Crystal record: Li2TeF6 (P-31c)

This crystal was modelled from Li2TeF6 (P-31m; itself a constructed crystal) by rearranging the Li and Te atoms into a pattern of space group P-31c.

VASP relaxed the cell in HSE06, with PBE PAW potentials (Li_sv, F, Te_GW), a 520 eV cutoff, Gaussian smearing of 0.02 eV, 25% exact exchange screened at 0.2 1/Å, and energies, forces and stresses corrected to twice the k-points along each axis by r2SCAN's change. A copy was also relaxed with r2SCAN (VASP).

Computing times, on virtual CPUs of a shared Intel Xeon server
Method | k-points | One run
HSE06 (VASP) | 4×4×2 | not given
r2SCAN (VASP) | 5×5×2 | not given
r2SCAN+D3(BJ) (GPAW) | 5×5×2 | 5 min on 2 CPUs
DD-r2SCANH (VASP) | 3×3×1 | not given
HSE06+BSE (VASP) | 5×5×3 | not given
One run is the wall time to compute the 18-atom cell from scratch, at fixed geometry with those k-points, plus any analysis of its bands, orbitals and charges, which differs between methods. One run of DD-r2SCANH (VASP) leaves out the run for its permittivity. Semilocal runs correct the energies, forces and stresses of HSE06 (VASP) for a coarse k-mesh, and a single run's time leaves them out. The time of a method with +BSE in its name includes its semilocal bands and screening, but not the run whose gap it borrows.

A machine-learned potential finds that this structure, once disturbed, distorts and gains at least 29 meV per atom. Spin-orbit coupling is left out of the properties listed below, though the crystal holds Te. The HSE06 k-mesh is coarse, which can put its gap about 0.1 eV off.

Band gap (eV): HSE06 gives 4.89, r2SCAN gives 3.94
Formation energy (eV/atom): HSE06 gives −2.466, r2SCAN gives −2.598
Volume per atom (Å³): HSE06 gives 12.11, r2SCAN gives 11.62

In HSE06 the gap is indirect; the valence edge is mainly F p and Te s; the conduction edge is mainly Te p and F p. The hybrid DD-r2SCANH in the program VASP disagrees on the band gap, giving 6.85 eV. Excitons were added by the Bethe-Salpeter equation (HSE06+BSE, in VASP), on r2SCAN bands moved rigidly to the gap of HSE06. A supercell's folded zone can make an indirect gap and its exciton count as direct. In tests, such excitons' binding energies lay 10 to 90% above those of published calculations. The ions are held still. In a polar crystal their screening weakens the real binding, at times severalfold if it is well under 1 eV. The equation's k-mesh and limited bands can put its refractive index 5% off, or 10% near the absorption edge. HSE06's gap is often 1 to 3 eV too narrow in a wide-gap crystal, and about 1 eV in a thin film, which puts the excitons too low by as much, and an index up to 15% too high. In HSE06+BSE, the lowest direct exciton's binding energy is 1.59 eV, the lowest bright exciton's energy is 3.40 eV and the mean refractive index at 589 nm is 1.76. The binding energy counts from the smallest direct gap, and that exciton is bright.

At 0 K, the machine-learned potential SevenNet-0 finds it unstable, with imaginary vibration at the zone centre (down to 148i cm⁻¹). In HSE06 another ordering, of space group P-31m, lies 53 meV/atom lower.

The crystal is trigonal (P-31c). Its primitive cell in POSCAR format:
Li2TeF6
1.0
5.2775 0 0
-2.6387 4.5704 0
0 0 9.0381
Li Te F
4 2 12
Direct
0.3333 0.6667 0
0.6667 0.3333 0.5
0 0 0.25
0 0 0.75
0.3333 0.6667 0.5
0.6667 0.3333 0
0.3346 0.9951 0.1197
0.3395 0.0049 0.6197
0.6654 0.0049 0.3803
0.6605 0.9951 0.8803
0.0049 0.3395 0.1197
0.9951 0.3346 0.6197
0.9951 0.6605 0.3803
0.0049 0.6654 0.8803
0.6605 0.6654 0.1197
0.6654 0.6605 0.6197
0.3395 0.3346 0.3803
0.3346 0.3395 0.8803